Relaxed structures from a DFT study of EtOH adsorbed on amorphous InGaZnO4 with 6.9 OH per nm²

They can include metastable forms and reference structures, such as a clean host or a free molecule. Learned potentials proposed many of the starting structures, and made any amorphous part.

A slab (C2Ga12H20In12O56Zn12), relaxed in r2SCAN+rVV10 with the first 49 atoms held:
114
Lattice="10.829 0 0 0.3179 10.7511 0 0 0 33" pbc="T T F"
H 6.159 1.301 5.038
H 9.985 6.903 5
O 6.706 1.677 5.732
H 1.831 8.44 5.737
O 10.09 6.826 5.95
H 6.772 5.285 6.134
O 8.868 9.608 6.05
O 2.513 8.651 6.381
H 3.297 10.146 6.561
Zn 3.717 7.121 6.902
Zn 6.086 3.032 7.03
O 6.423 4.947 6.963
O 2.601 5.678 7.016
In 7.698 0.346 7.124
Zn 0.766 6.134 7.088
Ga 9.493 8.29 7.071
O 3.888 10.652 7.162
O 5.386 7.717 7.442
O 4.489 2.702 8.114
O 0.259 7.92 8.051
O 1.716 3.176 8.243
Zn 1.709 9.127 8.236
Ga 4.83 9.322 8.173
O 7.258 2.042 8.269
In 2.622 1.39 8.402
H 9.552 5.044 8.396
O 10.501 5.272 8.447
O 8.415 7.617 8.45
O 6.345 10.305 8.376
In 3.377 4.463 8.578
In 6.727 6.307 8.645
O 9.246 10.389 8.787
O 0.994 0.127 8.881
O 3.435 8.629 9.243
In 5.629 1.426 9.6
O 8.09 4.944 9.619
O 4.987 5.459 9.582
Ga 10.218 0.599 9.681
O 9.913 2.411 9.734
Zn 8.079 2.971 9.749
In 10.23 7.105 9.838
In 7.68 9.351 9.783
In 0.573 3.853 9.89
O 3.678 0.929 10.12
O 2.184 5.177 10.183
Zn 4.381 7.154 10.381
O 6.287 7.765 10.385
O 6.467 2.804 10.964
Zn 2.419 8.977 10.968
O 0.568 8.505 10.876
O 6.579 0.072 10.983
O 1.556 2.376 11.11
O 10.393 5.535 11.211
Zn 5.632 4.543 11.319
Ga 8.671 4.971 11.432
O 8.765 8.31 11.43
O 9.951 0.337 11.515
Ga 2.922 1.224 11.883
O 3.297 7.311 11.906
Ga 7.12 7.526 12.078
Ga 10.268 9.329 12.065
O 8.924 3.296 12.199
O 7.179 5.701 12.226
In 2.309 5.403 12.268
O 3.084 10.113 12.312
In 10.756 2.168 12.409
In 6.477 1.264 12.609
O 4.231 4.574 12.681
O 4.443 1.734 12.902
Zn 4.107 8.618 13.127
O 6.005 8.441 13.215
O 1.597 1.307 13.422
O 0.976 4.045 13.534
O 1.29 6.588 13.793
O 10.802 9.611 13.805
Ga 4.749 3.319 13.929
O 6.635 2.892 14.04
Ga 8.419 3.314 13.998
O 7.406 0.018 14.065
Zn 1.883 10.277 14.141
H 1.826 7.281 14.231
O 9.767 2.083 14.444
O 8.413 7.885 14.395
O 9.135 4.883 14.583
Ga 7.065 9.143 14.556
Zn 9.216 0.286 14.701
Ga 0.23 5.319 14.744
O 2.894 8.682 14.713
H 3.361 5.67 14.938
In 1.405 2.483 15.095
H 4.681 6.824 15.14
Zn 10.318 8.4 15.206
O 3.521 2.839 15.305
O 5.142 4.837 15.465
Ga 8.538 6.382 15.456
C 4.213 5.931 15.564
H 3.32 8.786 15.57
H 6.001 5.181 15.839
O 10.336 6.667 15.942
O 1.324 0.586 15.999
H 3.753 3.373 16.072
O 0.935 4.234 16.196
O 6.228 8.916 16.165
O 9.918 10.001 16.329
H 0.529 0.311 16.478
O 7.123 6.145 16.551
H 6.03 9.735 16.627
H 6.712 7.018 16.684
H 0.429 4.296 17.011
C 3.769 6.162 16.992
H 3.011 6.949 17.025
H 9.243 9.904 17.006
H 3.314 5.26 17.405
H 4.605 6.456 17.628

A slab (C2Ga12H20In12O56Zn12), relaxed in r2SCAN+rVV10 with the first 49 atoms held:
114
Lattice="10.829 0 0 0.3179 10.7511 0 0 0 33" pbc="T T F"
H 6.159 1.301 5.038
H 9.985 6.903 5
O 6.706 1.677 5.732
H 1.831 8.44 5.737
O 10.09 6.826 5.95
H 6.772 5.285 6.134
O 8.868 9.608 6.05
O 2.513 8.651 6.381
H 3.297 10.146 6.561
Zn 3.717 7.121 6.902
Zn 6.086 3.032 7.03
O 6.423 4.947 6.963
O 2.601 5.678 7.016
In 7.698 0.346 7.124
Zn 0.766 6.134 7.088
Ga 9.493 8.29 7.071
O 3.888 10.652 7.162
O 5.386 7.717 7.442
O 4.489 2.702 8.114
O 0.259 7.92 8.051
O 1.716 3.176 8.243
Zn 1.709 9.127 8.236
Ga 4.83 9.322 8.173
O 7.258 2.042 8.269
In 2.622 1.39 8.402
H 9.552 5.044 8.396
O 10.501 5.272 8.447
O 8.415 7.617 8.45
O 6.345 10.305 8.376
In 3.377 4.463 8.578
In 6.727 6.307 8.645
O 9.246 10.389 8.787
O 0.994 0.127 8.881
O 3.435 8.629 9.243
In 5.629 1.426 9.6
O 8.09 4.944 9.619
O 4.987 5.459 9.582
Ga 10.218 0.599 9.681
O 9.913 2.411 9.734
Zn 8.079 2.971 9.749
In 10.23 7.105 9.838
In 7.68 9.351 9.783
In 0.573 3.853 9.89
O 3.678 0.929 10.12
O 2.184 5.177 10.183
Zn 4.381 7.154 10.381
O 6.287 7.765 10.385
O 6.467 2.804 10.964
Zn 2.419 8.977 10.968
O 0.566 8.504 10.878
O 6.585 0.074 10.971
O 1.536 2.364 11.123
O 10.401 5.542 11.214
Zn 5.67 4.573 11.295
Ga 8.679 4.981 11.431
O 8.767 8.324 11.437
O 9.97 0.349 11.524
Ga 2.894 1.196 11.858
O 3.297 7.317 11.906
Ga 7.122 7.544 12.088
Ga 10.279 9.342 12.073
O 8.92 3.309 12.192
O 7.184 5.716 12.218
In 2.303 5.428 12.281
O 3.034 10.113 12.323
In 10.765 2.183 12.47
In 6.533 1.254 12.596
O 4.254 4.599 12.657
O 4.452 1.646 12.856
Zn 4.088 8.624 13.143
O 5.99 8.474 13.197
O 1.654 1.358 13.467
O 0.979 4.06 13.547
Ga 4.723 3.229 13.762
O 1.303 6.589 13.83
O 10.809 9.624 13.818
O 6.595 2.933 14.006
Ga 8.391 3.334 13.987
O 7.409 0.029 14.072
Zn 1.879 10.318 14.18
H 1.838 7.278 14.275
O 9.709 2.086 14.422
O 8.38 7.891 14.396
O 9.1 4.898 14.585
Ga 7.041 9.159 14.554
Zn 9.216 0.295 14.734
O 2.896 8.715 14.727
Ga 0.199 5.33 14.759
In 1.617 2.58 15.117
Zn 10.293 8.4 15.205
O 3.686 3.123 15.292
Ga 8.478 6.385 15.474
H 3.346 8.799 15.574
H 4.405 6.78 15.711
O 10.29 6.671 15.943
O 1.433 0.684 16.018
H 4 3.802 15.956
H 2.933 5.887 16.122
O 6.174 8.985 16.149
O 0.93 4.256 16.197
O 9.944 10.006 16.338
H 0.654 0.463 16.544
C 3.903 6.213 16.503
O 7.068 6.234 16.586
H 6.037 9.812 16.617
H 5.604 5.275 16.737
H 6.696 7.128 16.688
O 4.653 5.024 16.779
H 0.47 4.289 17.039
H 9.29 9.92 17.036
H 3.075 7.913 17.552
C 3.723 7.054 17.75
H 4.682 7.426 18.114
H 3.256 6.46 18.537

A slab (C2Ga12H20In12O56Zn12), relaxed in r2SCAN+rVV10 with the first 49 atoms held:
114
Lattice="10.829 0 0 0.3179 10.7511 0 0 0 33" pbc="T T F"
H 6.159 1.301 5.038
H 9.985 6.903 5
O 6.706 1.677 5.732
H 1.831 8.44 5.737
O 10.09 6.826 5.95
H 6.772 5.285 6.134
O 8.868 9.608 6.05
O 2.513 8.651 6.381
H 3.297 10.146 6.561
Zn 3.717 7.121 6.902
Zn 6.086 3.032 7.03
O 6.423 4.947 6.963
O 2.601 5.678 7.016
In 7.698 0.346 7.124
Zn 0.766 6.134 7.088
Ga 9.493 8.29 7.071
O 3.888 10.652 7.162
O 5.386 7.717 7.442
O 4.489 2.702 8.114
O 0.259 7.92 8.051
O 1.716 3.176 8.243
Zn 1.709 9.127 8.236
Ga 4.83 9.322 8.173
O 7.258 2.042 8.269
In 2.622 1.39 8.402
H 9.552 5.044 8.396
O 10.501 5.272 8.447
O 8.415 7.617 8.45
O 6.345 10.305 8.376
In 3.377 4.463 8.578
In 6.727 6.307 8.645
O 9.246 10.389 8.787
O 0.994 0.127 8.881
O 3.435 8.629 9.243
In 5.629 1.426 9.6
O 8.09 4.944 9.619
O 4.987 5.459 9.582
Ga 10.218 0.599 9.681
O 9.913 2.411 9.734
Zn 8.079 2.971 9.749
In 10.23 7.105 9.838
In 7.68 9.351 9.783
In 0.573 3.853 9.89
O 3.678 0.929 10.12
O 2.184 5.177 10.183
Zn 4.381 7.154 10.381
O 6.287 7.765 10.385
O 6.467 2.804 10.964
Zn 2.419 8.977 10.968
O 0.569 8.488 10.931
O 6.61 0.107 10.954
O 1.54 2.382 11.224
O 10.399 5.518 11.205
Zn 5.68 4.596 11.289
Ga 8.671 4.974 11.433
O 8.786 8.32 11.364
O 10.027 0.332 11.542
Ga 2.916 1.244 11.843
O 3.282 7.336 11.891
Ga 10.234 9.315 12.111
O 8.898 3.292 12.207
O 7.159 5.703 12.187
Ga 7.168 7.556 12.172
In 2.289 5.433 12.26
O 3.002 10.176 12.283
In 10.741 2.174 12.531
In 6.522 1.318 12.564
O 4.241 4.628 12.648
O 4.42 1.688 12.894
Zn 4.075 8.62 13.122
O 5.926 8.66 13.064
O 0.942 4.084 13.548
O 1.568 1.324 13.684
O 1.271 6.629 13.715
Ga 4.713 3.284 13.774
O 10.715 9.631 13.89
Zn 1.776 10.199 13.852
O 7.414 0.101 13.974
O 6.569 2.989 14.019
Ga 8.369 3.403 14.007
O 8.159 7.819 13.977
H 1.788 7.349 14.138
Ga 7.038 9.232 14.416
O 9.675 2.152 14.495
O 9.112 4.987 14.511
O 2.798 8.69 14.602
Ga 0.163 5.46 14.685
Zn 9.15 0.359 14.786
In 1.471 2.713 15.18
O 3.618 3.235 15.301
Ga 8.448 6.543 15.279
H 2.977 8.771 15.544
Zn 10.607 8.673 15.647
O 10.224 6.853 15.807
H 3.753 3.975 15.904
O 0.985 4.542 16.175
O 6.533 9.14 16.169
O 7.104 6.269 16.427
O 9.405 10.038 16.404
H 6.105 9.946 16.472
H 6.673 7.114 16.613
H 8.502 9.757 16.614
O 1.025 1.343 16.696
O 1.33 9.531 16.746
H 1.313 10.559 16.705
H 0.494 4.614 16.999
H 0.167 1.567 17.071
H 1.187 7.053 17.648
H 2.834 7.651 17.934
C 1.291 9.143 18.137
C 1.794 7.726 18.259
H 11.09 9.233 18.5
H 1.916 9.843 18.696
H 1.737 7.393 19.296

A slab (C2Ga12H20In12O56Zn12), relaxed in r2SCAN+rVV10 with the first 49 atoms held:
114
Lattice="10.829 0 0 0.3179 10.7511 0 0 0 33" pbc="T T F"
H 6.159 1.301 5.038
H 9.985 6.903 5
O 6.706 1.677 5.732
H 1.831 8.44 5.737
O 10.09 6.826 5.95
H 6.772 5.285 6.134
O 8.868 9.608 6.05
O 2.513 8.651 6.381
H 3.297 10.146 6.561
Zn 3.717 7.121 6.902
Zn 6.086 3.032 7.03
O 6.423 4.947 6.963
O 2.601 5.678 7.016
In 7.698 0.346 7.124
Zn 0.766 6.134 7.088
Ga 9.493 8.29 7.071
O 3.888 10.652 7.162
O 5.386 7.717 7.442
O 4.489 2.702 8.114
O 0.259 7.92 8.051
O 1.716 3.176 8.243
Zn 1.709 9.127 8.236
Ga 4.83 9.322 8.173
O 7.258 2.042 8.269
In 2.622 1.39 8.402
H 9.552 5.044 8.396
O 10.501 5.272 8.447
O 8.415 7.617 8.45
O 6.345 10.305 8.376
In 3.377 4.463 8.578
In 6.727 6.307 8.645
O 9.246 10.389 8.787
O 0.994 0.127 8.881
O 3.435 8.629 9.243
In 5.629 1.426 9.6
O 8.09 4.944 9.619
O 4.987 5.459 9.582
Ga 10.218 0.599 9.681
O 9.913 2.411 9.734
Zn 8.079 2.971 9.749
In 10.23 7.105 9.838
In 7.68 9.351 9.783
In 0.573 3.853 9.89
O 3.678 0.929 10.12
O 2.184 5.177 10.183
Zn 4.381 7.154 10.381
O 6.287 7.765 10.385
O 6.467 2.804 10.964
Zn 2.419 8.977 10.968
O 0.572 8.49 10.887
O 6.603 0.085 10.978
O 1.537 2.35 11.103
O 10.383 5.511 11.205
Zn 5.685 4.583 11.293
O 8.776 8.318 11.445
O 9.965 0.335 11.523
Ga 8.676 4.924 11.491
Ga 2.903 1.196 11.863
O 3.312 7.322 11.906
Ga 7.124 7.54 12.064
Ga 10.289 9.331 12.082
O 7.175 5.72 12.208
O 8.867 3.238 12.277
In 2.327 5.428 12.265
O 3.062 10.105 12.32
In 10.743 2.189 12.425
In 6.597 1.323 12.576
O 4.268 4.609 12.658
O 4.465 1.638 12.876
Zn 4.127 8.621 13.133
O 6.031 8.488 13.184
O 1.633 1.334 13.433
O 1.01 4.076 13.493
Ga 4.726 3.231 13.754
O 1.352 6.621 13.808
O 10.84 9.619 13.825
O 6.594 2.976 13.985
O 7.459 0.095 14.073
Ga 8.43 3.356 14.18
Zn 1.935 10.294 14.164
O 9.177 5.053 14.29
H 1.899 7.29 14.273
O 9.84 2.116 14.48
O 8.394 8.017 14.512
Ga 7.02 9.244 14.548
Zn 9.287 0.305 14.693
Ga 0.234 5.373 14.68
O 2.955 8.693 14.735
In 1.455 2.552 15.07
O 3.593 3.2 15.264
Zn 10.331 8.44 15.266
Ga 8.534 6.411 15.369
H 3.458 8.797 15.55
H 3.583 4.036 15.743
O 10.316 6.675 15.929
O 1.457 0.669 16.011
O 5.989 9.135 16.045
H 6.492 1.342 16.085
O 0.937 4.292 16.149
O 8.147 3.497 16.309
O 7.157 5.886 16.423
O 10.001 10.072 16.365
H 0.681 0.407 16.525
H 7.527 4.24 16.514
H 5.87 9.98 16.484
H 6.524 6.594 16.586
H 0.394 4.34 16.942
H 8.775 1.716 17.031
H 9.307 9.964 17.021
C 6.609 1.75 17.091
C 7.96 2.415 17.234
H 5.798 2.459 17.268
H 6.519 0.945 17.827
H 8.101 2.811 18.244

A slab (Ga12H14In12O55Zn12), relaxed in r2SCAN+rVV10 with the first 49 atoms held:
105
Lattice="10.829 0 0 0.3179 10.7511 0 0 0 29" pbc="T T F"
H 6.159 1.301 5.038
H 9.985 6.903 5
O 6.706 1.677 5.732
H 1.831 8.44 5.737
O 10.09 6.826 5.95
H 6.772 5.285 6.134
O 8.868 9.608 6.05
O 2.513 8.651 6.381
H 3.297 10.146 6.561
Zn 3.717 7.121 6.902
Zn 6.086 3.032 7.03
O 6.423 4.947 6.963
O 2.601 5.678 7.016
In 7.698 0.346 7.124
Zn 0.766 6.134 7.088
Ga 9.493 8.29 7.071
O 3.888 10.652 7.162
O 5.386 7.717 7.442
O 4.489 2.702 8.114
O 0.259 7.92 8.051
O 1.716 3.176 8.243
Zn 1.709 9.127 8.236
Ga 4.83 9.322 8.173
O 7.258 2.042 8.269
In 2.622 1.39 8.402
H 9.552 5.044 8.396
O 10.501 5.272 8.447
O 8.415 7.617 8.45
O 6.345 10.305 8.376
In 3.377 4.463 8.578
In 6.727 6.307 8.645
O 9.246 10.389 8.787
O 0.994 0.127 8.881
O 3.435 8.629 9.243
In 5.629 1.426 9.6
O 8.09 4.944 9.619
O 4.987 5.459 9.582
Ga 10.218 0.599 9.681
O 9.913 2.411 9.734
Zn 8.079 2.971 9.749
In 10.23 7.105 9.838
In 7.68 9.351 9.783
In 0.573 3.853 9.89
O 3.678 0.929 10.12
O 2.184 5.177 10.183
Zn 4.381 7.154 10.381
O 6.287 7.765 10.385
O 6.467 2.804 10.964
Zn 2.419 8.977 10.968
O 0.567 8.504 10.879
O 6.586 0.078 10.971
O 1.539 2.36 11.116
O 10.4 5.537 11.212
Zn 5.675 4.578 11.29
Ga 8.679 4.977 11.435
O 8.772 8.32 11.432
O 9.962 0.344 11.521
Ga 2.892 1.193 11.862
O 3.295 7.317 11.902
Ga 7.126 7.545 12.087
Ga 10.279 9.337 12.077
O 8.906 3.295 12.191
O 7.184 5.716 12.213
In 2.299 5.431 12.278
O 3.042 10.109 12.326
In 10.753 2.178 12.443
In 6.53 1.258 12.597
O 4.256 4.608 12.655
O 4.443 1.652 12.882
Zn 4.095 8.612 13.147
O 5.997 8.492 13.175
O 1.633 1.341 13.454
O 0.956 4.066 13.527
Ga 4.729 3.245 13.76
O 1.322 6.589 13.834
O 10.812 9.623 13.82
O 6.595 2.936 14.011
Ga 8.395 3.346 13.995
O 7.421 0.039 14.064
Zn 1.892 10.298 14.183
H 1.858 7.279 14.282
O 9.734 2.104 14.437
O 8.37 7.912 14.403
O 9.108 4.921 14.544
Ga 7.026 9.174 14.552
Zn 9.225 0.304 14.725
Ga 0.193 5.354 14.746
O 2.908 8.687 14.731
In 1.498 2.567 15.091
Zn 10.27 8.407 15.21
O 3.617 3.185 15.272
Ga 8.449 6.385 15.469
H 3.38 8.751 15.569
H 3.704 3.944 15.86
O 10.271 6.674 15.936
O 1.407 0.68 16.011
O 6.067 9.041 16.09
O 0.958 4.287 16.185
O 9.946 10.023 16.338
H 0.632 0.428 16.532
O 7.03 6.109 16.513
H 6.562 6.947 16.635
H 5.984 9.871 16.568
H 0.484 4.333 17.019
H 9.294 9.944 17.04
